Relaxed structures from a DFT study of randomly placed Cu vacancies in CuAl (C2/m); 3.0 per 100 lattice sites, or 6% of the Cu sites

They can include metastable forms, forms that only their symmetry keeps from distorting, and reference structures, such as a clean host or a free molecule. Many lattices were held, and may come from another functional. Learned potentials proposed many of the starting structures, and made any amorphous part.

A periodic cell (100 Al and 94 Cu atoms), relaxed in PBEsol with the lattice free:
194
Lattice="-1.8304 6.0433 11.1026 3.9198 12.1334 -5.5691 -14.0932 2.0271 -5.5948" pbc="T T T"
Al -10.096 10.105 -8.598
Al -10.093 14.15 -8.625
Al -12.033 8.112 -8.276
Al -8.152 12.156 -8.156
Cu -10.251 16.166 -6.955
Cu -11.87 6.081 -6.885
Cu -11.9 10.127 -6.876
Cu -4.25 10.111 -6.911
Cu -10.257 12.1 -6.913
Cu -4.253 14.144 -6.92
Cu -5.892 12.109 -6.84
Al -9.58 6.165 -5.803
Al -9.524 9.878 -5.799
Al -12.663 4.118 -5.627
Al -12.685 8.022 -5.598
Al -3.49 8.094 -5.621
Cu -2.074 10.112 -5.566
Cu -8.113 12.036 -5.576
Al -3.53 12.121 -5.613
Al -0.597 12.055 -5.639
Al -9.521 14.124 -5.647
Al -6.665 14.118 -5.567
Cu -2.082 14.13 -5.586
Al -6.754 6.18 -5.534
Al -6.736 10.006 -5.544
Cu -10.291 12.1 -4.352
Cu -11.904 2.06 -4.312
Cu -10.271 4.062 -4.337
Cu -11.88 6.066 -4.341
Cu -4.262 6.074 -4.305
Cu -10.296 8.077 -4.329
Cu -5.876 8.087 -4.271
Cu -11.906 10.075 -4.31
Cu -4.287 10.11 -4.311
Cu 1.697 12.137 -4.336
Cu -11.912 14.143 -4.29
Cu -4.299 14.141 -4.322
Cu -10.284 16.15 -4.346
Cu 0.074 10.114 -4.239
Cu -5.974 12.098 -4.248
Al -8.04 8.063 -3.224
Al -8.025 16.171 -3.06
Al -8 4.034 -3.041
Al -1.977 6.037 -2.99
Al -2.018 10.113 -3.01
Al -2.029 14.14 -3.031
Al -9.995 6.071 -2.877
Al -9.975 10.12 -2.895
Al -8.096 12.129 -2.93
Al -10.04 2.017 -2.833
Al -4.061 4.047 -2.795
Al -4.013 8.088 -2.796
Al 1.958 10.125 -2.794
Al -4.077 12.119 -2.799
Al -10.049 14.083 -2.803
Al -4.053 16.166 -2.808
Al -10.084 18.155 -2.822
Al -6.073 2.011 -2.578
Al -12.086 4.081 -2.643
Al -6.079 6.093 -2.6
Al -12.089 8.059 -2.63
Al -0.077 8.094 -2.565
Al -6.098 10.079 -2.597
Al -12.008 12.086 -2.561
Al -0.074 12.137 -2.578
Al -6.091 14.139 -2.596
Al -12.079 16.146 -2.616
Cu -8.171 6.059 -1.359
Cu -9.782 8.092 -1.355
Cu -8.176 10.096 -1.353
Cu -8.17 14.162 -1.359
Cu -8.18 18.191 -1.373
Cu -3.802 2.008 -1.294
Cu -9.807 4.035 -1.33
Cu -2.189 4.045 -1.327
Cu -3.799 6.061 -1.282
Cu -2.169 8.071 -1.314
Cu -3.809 10.106 -1.275
Cu -2.179 12.118 -1.345
Cu 2.21 12.127 -1.294
Cu -3.813 14.145 -1.291
Cu -9.809 16.141 -1.318
Cu -2.173 16.167 -1.336
Cu -12.005 4.027 -0.064
Al -7.448 4.033 -0.057
Al -13.453 6.055 -0.093
Cu -11.992 8.08 -0.083
Al -7.459 8.089 -0.079
Al -13.427 10.109 -0.058
Al -10.512 10.17 -0.128
Cu -11.984 12.12 -0.059
Al -7.528 12.13 -0.079
Al -1.434 14.139 -0.069
Al -7.45 16.171 -0.055
Cu 0.003 0.052 0
Al -1.358 2.118 -0.045
Al -4.579 4.032 0.022
Al -1.376 5.978 -0.038
Al -10.554 6.065 -0.026
Cu -6.01 6.064 -0.032
Cu -0.006 8.035 -0.003
Al -4.567 8.085 0.02
Cu -6.024 10.11 -0.021
Al -1.439 10.094 -0.032
Al 1.433 10.09 0.034
Al -4.579 12.127 0.032
Cu 0.005 12.118 -0.018
Al -10.521 14.078 -0.042
Cu -6.016 14.147 -0.025
Al 1.45 14.147 -0.002
Cu -11.996 16.16 -0.044
Al -4.576 16.178 0.017
Al -10.584 18.188 -0.004
Cu -2.247 4.042 1.237
Cu -8.208 6.065 1.246
Cu -14.191 8.081 1.249
Cu -8.202 18.206 1.207
Cu -3.855 1.996 1.302
Cu -9.84 4.029 1.272
Cu -3.85 6.064 1.317
Cu -9.852 8.101 1.262
Cu -2.21 8.072 1.266
Cu -8.259 10.118 1.272
Cu -3.84 10.104 1.315
Cu -9.854 12.106 1.284
Cu -2.194 12.133 1.267
Cu -8.259 14.136 1.26
Cu -3.825 14.152 1.311
Cu -9.841 16.154 1.269
Cu -2.191 16.167 1.252
Al 0.037 4.035 2.347
Al -5.95 6.062 2.537
Al -11.946 7.974 2.466
Al 0.081 8.085 2.539
Al -5.953 10.119 2.53
Al 0.087 12.078 2.541
Al -11.909 12.239 2.512
Al -5.943 14.146 2.508
Al -5.94 18.154 2.509
Al 0.013 16.159 2.645
Al -1.941 2.025 2.729
Al -1.937 6.042 2.747
Al -7.991 8.099 2.749
Al -1.919 18.145 2.742
Al -13.7 10.1 2.819
Al -1.97 10.099 2.789
Al -8.021 12.141 2.787
Al -1.919 14.186 2.765
Al -7.999 16.146 2.763
Al -3.993 4.031 3.003
Al -9.991 6.034 2.971
Al -3.997 8.079 2.997
Al -10.2 10.084 3.02
Al -3.977 12.136 2.997
Al -3.922 16.162 3.036
Al -10.069 14.181 3.248
Cu -0.074 6.061 4.229
Cu -13.73 8.055 4.221
Cu -6.102 8.087 4.214
Cu -0.065 10.094 4.233
Cu -6.081 12.12 4.208
Cu -0.061 14.108 4.23
Cu -0.067 18.215 4.215
Cu -1.687 4.03 4.264
Cu -7.735 6.072 4.268
Cu -1.707 8.076 4.28
Cu -7.745 10.124 4.254
Cu -1.702 12.122 4.276
Cu -7.695 14.132 4.268
Al -11.401 8.198 5.337
Cu -9.941 6.09 5.531
Al -5.35 6.062 5.488
Al -5.343 10.099 5.492
Cu -9.942 10.183 5.516
Al -2.415 14.205 5.49
Al 0.605 16.168 5.464
Cu -3.911 4.039 5.558
Al -2.449 6.053 5.588
Al -8.507 8.111 5.567
Cu -3.892 8.08 5.556
Al -2.435 10.096 5.647
Cu -3.88 12.121 5.56
Al 0.668 12.1 5.561
Cu -6.103 8.067 6.812
Cu -7.74 10.123 6.82
Cu -0.117 14.147 6.812
Cu -1.793 4.021 6.901
Cu -7.747 6.065 6.861
Cu -1.663 8.07 6.917
Cu -0.1 10.095 6.88
Cu -1.701 12.135 6.891
Al -3.802 8.11 8.107
Al -1.9 6.062 8.547
Al -1.841 10.072 8.711

A periodic cell (100 Al and 94 Cu atoms), relaxed in PBEsol with the lattice free:
194
Lattice="9.8947 -6.0443 -5.5578 -3.9052 -12.0757 5.561 -10.1541 -2.0208 -11.1896" pbc="T T T"
Al -0.203 -8.038 -14.198
Al -2.463 -6.043 -14.058
Al -2.207 -10.109 -13.951
Al -4.225 -8.135 -13.728
Cu -0.327 -10.076 -12.498
Cu -1.979 -8.074 -12.466
Cu -0.415 -6.044 -12.549
Cu -6.313 -4.05 -12.535
Cu -1.929 -12.096 -12.424
Cu -4.15 -16.056 -11.205
Al -5.529 -14.011 -11.248
Al 0.393 -12.082 -11.182
Al -5.533 -10.168 -11.243
Cu 1.826 -10.064 -11.159
Cu -4.157 -8.125 -11.155
Al 0.359 -8.052 -11.208
Al -5.59 -6.069 -11.237
Al -2.723 -6.065 -11.161
Al -8.696 -4.048 -11.183
Cu -4.163 -4.036 -11.168
Al -2.738 -18.111 -11.136
Al -2.772 -14.001 -11.121
Al -2.767 -10.167 -11.123
Al 3.265 -8.055 -11.099
Cu -6.399 -12.085 -9.961
Cu -6.354 -16.087 -9.946
Cu -1.992 -16.086 -9.86
Cu -0.357 -14.095 -9.89
Cu -8.014 -10.074 -9.872
Cu -0.376 -10.068 -9.885
Cu -6.368 -8.077 -9.946
Cu -1.993 -8.081 -9.864
Cu -7.991 -6.059 -9.874
Cu -0.38 -6.045 -9.903
Cu -6.352 -4.043 -9.922
Cu -1.958 -12.079 -9.832
Al -4.127 -12.052 -8.778
Al -4.112 -16.136 -8.651
Al -10.167 -10.059 -8.716
Al 1.893 -14.105 -8.581
Al 1.9 -10.074 -8.59
Al -4.076 -8.083 -8.6
Al -10.082 -6.061 -8.644
Al 1.877 -6.044 -8.601
Al -4.098 -4.024 -8.607
Al -6.073 -14.067 -8.462
Al -0.14 -16.103 -8.359
Al -6.111 -10.086 -8.444
Al -6.112 -6.055 -8.406
Al -0.124 -12.083 -8.327
Al -0.158 -8.076 -8.348
Al -2.16 -18.122 -8.151
Al -8.133 -16.021 -8.182
Al -2.166 -14.085 -8.169
Al -8.141 -12.081 -8.178
Al -8.135 -8.084 -8.18
Al -2.156 -6.045 -8.16
Al -8.135 -4.035 -8.178
Al 3.846 -8.055 -8.12
Al -2.111 -10.109 -8.005
Cu -10.245 -12.081 -6.966
Cu -10.228 -8.055 -6.951
Cu -5.891 -16.118 -6.925
Cu 1.749 -16.113 -6.903
Cu -11.87 -14.086 -6.911
Cu -4.26 -14.065 -6.931
Cu -5.866 -12.077 -6.89
Cu 1.764 -12.1 -6.888
Cu -11.856 -10.057 -6.887
Cu -4.274 -10.069 -6.944
Cu -5.885 -8.061 -6.883
Cu 1.75 -8.05 -6.904
Cu -4.252 -6.065 -6.922
Cu 0.104 -6.058 -6.85
Cu 7.716 -6.034 -6.86
Cu -5.874 -4.032 -6.866
Cu 1.748 -4.028 -6.937
Cu -4.247 -2.005 -6.908
Cu 0.113 -18.105 -6.819
Cu 0.134 -14.095 -6.802
Cu 0.145 -10.073 -6.824
Cu 6.089 -8.011 -6.84
Al -3.536 -16.097 -5.67
Al -9.519 -14.099 -5.667
Al -3.469 -11.988 -5.669
Al -9.518 -10.068 -5.654
Cu -2.101 -18.113 -5.605
Cu -14.047 -14.098 -5.63
Al -6.622 -14.095 -5.613
Cu -2.094 -14.044 -5.61
Cu -8.078 -12.086 -5.615
Cu 3.909 -12.1 -5.554
Al -6.639 -10.074 -5.583
Al 2.49 -10.073 -5.606
Cu -8.069 -8.056 -5.606
Al -3.467 -8.149 -5.636
Al -0.705 -8.141 -5.551
Al 8.464 -8.077 -5.597
Cu 3.935 -8.017 -5.562
Cu -2.092 -6.094 -5.59
Al -6.622 -6.043 -5.563
Al 2.483 -6.028 -5.634
Al -3.528 -4.036 -5.611
Al -0.652 -4.042 -5.555
Cu -2.102 -2.008 -5.582
Al -0.612 -16.09 -5.498
Al 2.426 -14.17 -5.517
Al -0.707 -11.996 -5.536
Al 5.354 -10.054 -5.51
Al 5.473 -5.844 -5.486
Cu -4.316 -10.069 -4.365
Cu -5.909 -16.112 -4.296
Cu -11.888 -14.103 -4.294
Cu -4.287 -14.075 -4.35
Cu -10.275 -12.079 -4.349
Cu -5.921 -12.083 -4.271
Cu 1.725 -12.117 -4.282
Cu 0.104 -10.069 -4.262
Cu 7.686 -10.086 -4.288
Cu -5.912 -8.06 -4.267
Cu 1.725 -8.052 -4.324
Cu -4.281 -6.058 -4.333
Cu 0.086 -6.063 -4.27
Cu 7.714 -6.054 -4.288
Cu -5.898 -4.026 -4.257
Cu 1.716 -4.031 -4.312
Cu -4.27 -1.985 -4.285
Cu 0.079 -18.117 -4.234
Cu 0.084 -14.066 -4.242
Cu 6.063 -12.074 -4.23
Cu 6.083 -8.033 -4.249
Al -2.062 -10.063 -3.188
Al 4.175 -4.027 -3.135
Al -2.025 -14.09 -3.041
Al -8.017 -12.062 -3.038
Al 3.99 -12.077 -2.979
Al 3.991 -8.103 -3.011
Al -2.01 -6.042 -3.02
Al -2.024 -2.013 -3.007
Al 3.902 -16.105 -2.939
Al -4.035 -16.102 -2.827
Al 1.949 -14.222 -2.756
Al -10.023 -14.085 -2.816
Al -4.012 -12.053 -2.838
Al 1.95 -10.086 -2.79
Al -4.017 -8.076 -2.819
Al 1.985 -6.043 -2.819
Al -4.031 -4.032 -2.78
Al 1.934 -17.986 -2.75
Al 7.895 -12.105 -2.738
Al -0.014 -16.097 -2.621
Al -6.06 -14.08 -2.589
Al 5.971 -14.104 -2.634
Al -0.087 -12.064 -2.579
Al -0.074 -8.076 -2.594
Al -6.037 -6.056 -2.56
Al -0.057 -4.036 -2.567
Al -6.039 -10.071 -2.547
Al 5.97 -10.06 -2.378
Cu -2.154 -8.055 -1.352
Cu -3.808 -14.087 -1.297
Cu 3.849 -14.083 -1.325
Cu -2.167 -12.063 -1.334
Cu 2.174 -12.141 -1.28
Cu -3.763 -10.055 -1.254
Cu 3.8 -10.077 -1.325
Cu 2.201 -8.059 -1.281
Cu -3.777 -6.059 -1.251
Cu 3.841 -6.063 -1.333
Cu -2.152 -4.052 -1.327
Cu 2.245 -4.039 -1.325
Cu -0.01 -16.099 -0.057
Al -1.437 -14.098 -0.072
Al 4.501 -16.089 -0.018
Al -4.573 -12.071 0.006
Cu -0.001 -12.104 -0.03
Al -7.486 -12.007 0.038
Cu -6.001 -10.061 0.019
Al 1.415 -10.085 0.013
Al -1.497 -9.998 0.028
Cu -0.004 -8.063 -0.043
Al 1.441 -6.043 -0.002
Cu 0.002 -4.052 -0.021
Al 1.569 -14.284 0.054
Al -4.493 -8.068 0.068
Al -1.492 -6.13 0.077
Cu -3.835 -14.092 1.306
Cu -2.2 -12.069 1.252
Cu 2.148 -12.1 1.302
Cu -3.874 -10.092 1.352
Al 0.049 -12.041 2.529
Al -1.929 -14.097 2.747
Al -1.986 -10.012 2.767
Al -3.985 -12.092 3.01

A periodic cell (100 Al and 94 Cu atoms), relaxed in PBEsol with the lattice free:
194
Lattice="8.0608 8.0691 5.5911 7.8118 -0.0027 -11.1282 -8.0756 12.1222 -5.5963" pbc="T T T"
Cu -0.248 12.117 -16.712
Al -0.175 12.039 -14.161
Al 3.754 8.142 -13.877
Al 3.763 12.063 -13.89
Al 3.76 16.135 -13.89
Al 1.754 14.117 -13.708
Al 1.867 10.105 -13.335
Cu 5.663 4.033 -12.455
Cu 5.656 8.052 -12.465
Cu -0.447 10.099 -12.531
Cu 5.657 12.131 -12.472
Cu 4.018 6.076 -12.395
Cu -1.94 12.118 -12.417
Cu 4.021 14.121 -12.39
Cu 5.632 16.183 -12.415
Al 6.399 2.014 -11.153
Al 6.383 6.051 -11.16
Al 0.449 8.185 -11.228
Al 3.241 8.252 -11.202
Al 6.308 10.092 -11.224
Al 3.237 11.933 -11.214
Al 0.432 12.054 -11.202
Cu 1.838 14.075 -11.16
Al 6.378 14.136 -11.177
Cu 1.83 6.09 -11.142
Cu 7.811 8.078 -11.11
Cu 7.808 12.102 -11.118
Cu 7.803 16.164 -11.114
Al 3.28 16.221 -10.985
Al 6.315 18.185 -11.049
Cu 5.63 4.04 -9.854
Cu 5.598 8.085 -9.888
Cu -0.41 10.111 -9.928
Cu -1.997 12.106 -9.86
Cu 5.594 12.097 -9.901
Cu 3.992 6.076 -9.839
Cu 4 10.098 -9.796
Cu 3.978 14.103 -9.831
Cu 5.609 16.135 -9.819
Al 1.844 10.102 -8.764
Al -4.134 12.108 -8.766
Al 1.825 14.132 -8.666
Al 1.902 6.058 -8.594
Al 7.875 16.228 -8.562
Al 7.899 4.04 -8.544
Al 7.884 8.089 -8.544
Al 7.891 12.081 -8.547
Al -0.114 8.104 -8.422
Al 5.86 10.093 -8.353
Al -0.112 12.148 -8.438
Al 5.89 14.099 -8.376
Al -0.153 16.107 -8.394
Al 5.48 18.197 -8.384
Al 5.923 2.034 -8.327
Al 5.854 6.059 -8.34
Al 11.803 8.087 -8.258
Al 11.808 12.095 -8.275
Al -2.096 14.104 -8.283
Al 3.812 8.103 -8.157
Al -2.17 10.117 -8.156
Al 3.816 12.102 -8.153
Al 3.834 4.016 -8.135
Al 9.814 6.049 -8.08
Al 9.795 14.148 -8.113
Al 3.814 16.011 -8.097
Al 9.862 10.086 -7.92
Cu 1.731 4.026 -6.905
Cu 0.1 6.062 -6.877
Cu 1.725 8.075 -6.914
Cu -4.256 10.096 -6.898
Cu 0.118 10.109 -6.882
Cu 7.703 10.094 -6.867
Cu -5.855 12.121 -6.881
Cu 1.724 12.117 -6.924
Cu 0.099 14.128 -6.879
Cu 7.719 14.14 -6.858
Cu 1.718 16.175 -6.908
Cu 6.06 16.171 -6.872
Cu 7.765 2.004 -6.844
Cu 6.127 4.021 -6.797
Cu 12.074 6.045 -6.8
Cu 7.725 6.051 -6.846
Cu 13.711 8.045 -6.826
Cu 6.087 8.071 -6.826
Cu 6.093 12.113 -6.825
Cu 12.098 10.075 -6.747
Al 2.529 1.925 -5.671
Cu 3.898 3.974 -5.585
Al 2.461 6.041 -5.615
Al -3.539 8.086 -5.595
Al -0.649 8.09 -5.57
Cu 3.884 8.068 -5.581
Al 8.542 8.147 -5.605
Cu -2.097 10.102 -5.575
Al 2.44 10.097 -5.632
Al -3.537 12.117 -5.64
Al -0.646 12.103 -5.563
Cu 3.882 12.129 -5.587
Al 8.515 12.054 -5.592
Cu -2.085 14.131 -5.618
Al 2.453 14.153 -5.628
Al 5.324 14.153 -5.559
Al -0.642 16.167 -5.565
Al 2.489 18.251 -5.611
Al 5.333 1.936 -5.525
Al 8.458 3.961 -5.494
Al 5.32 6.041 -5.53
Cu 9.897 6.084 -5.519
Al 5.306 10.096 -5.534
Al 11.27 12.05 -5.488
Cu 3.878 16.202 -5.549
Al 5.251 18.249 -5.53
Al 11.374 8.031 -5.363
Cu 1.71 4.018 -4.323
Cu 6.063 4.028 -4.256
Cu 7.702 6.042 -4.284
Cu 0.077 6.059 -4.267
Cu 1.697 8.077 -4.31
Cu -4.322 10.104 -4.274
Cu 7.657 10.09 -4.326
Cu -5.897 12.134 -4.265
Cu 1.696 12.114 -4.311
Cu -4.263 14.126 -4.309
Cu 0.066 14.137 -4.273
Cu 7.678 14.144 -4.316
Cu 1.687 16.166 -4.31
Cu 6.043 16.164 -4.264
Cu 0.052 18.178 -4.26
Cu 6.042 8.067 -4.239
Cu 13.685 8.099 -4.207
Cu 0.026 10.091 -4.225
Cu 12.084 10.089 -4.202
Cu 6.04 12.122 -4.238
Al 9.909 10.101 -3.165
Al 3.989 4.035 -3.014
Al -2.011 6.041 -3.013
Al 10.202 6.075 -3.03
Al 3.95 8.079 -3.01
Al 3.951 12.108 -3.012
Al -2.025 14.148 -3.023
Al 3.959 16.152 -3.001
Al -2.097 10.098 -2.932
Al 2.004 2.001 -2.841
Al 1.946 6.051 -2.79
Al 7.962 8.079 -2.834
Al 1.922 10.094 -2.782
Al 7.946 12.104 -2.813
Al 1.938 14.136 -2.794
Al 1.947 18.187 -2.809
Al -0.057 4.017 -2.567
Al 5.912 6.068 -2.559
Al -0.079 8.078 -2.564
Al -0.082 12.112 -2.571
Al 5.903 14.138 -2.566
Al -0.089 16.168 -2.555
Al 5.905 10.09 -2.548
Al 11.929 8.269 -2.312
Cu 3.871 2.012 -1.365
Cu 2.202 4.031 -1.286
Cu 8.197 6.045 -1.345
Cu 3.819 6.056 -1.311
Cu 2.18 8.077 -1.262
Cu 9.769 8.057 -1.315
Cu 3.809 10.091 -1.317
Cu 8.184 10.092 -1.278
Cu 2.18 12.108 -1.265
Cu 3.809 14.132 -1.314
Cu 2.171 16.159 -1.277
Al 1.471 2.015 0.004
Cu 0.016 4.035 -0.001
Al 4.544 4.029 -0.019
Al 1.449 6.051 0.046
Cu 5.984 6.056 0.006
Al 4.528 8.075 0.007
Al 7.421 8.066 0.009
Cu 5.972 10.086 0.015
Al 4.529 12.109 0.001
Al 7.418 12.102 0.029
Al 1.435 14.133 0.037
Cu 5.973 14.131 0.007
Al 1.43 10.093 0.085
Al 1.426 18.18 0.062
Cu 2.173 4.027 1.338
Cu 3.798 6.052 1.321
Cu 9.74 8.073 1.258
Cu 3.759 10.093 1.304
Cu 8.126 10.083 1.346
Cu 2.162 12.12 1.344
Cu 3.794 14.138 1.32
Cu 2.158 16.147 1.329
Cu 2.162 8.067 1.352
Al 6.047 6.062 2.594
Al 6.031 10.08 2.585
Al 7.994 8.075 3.046
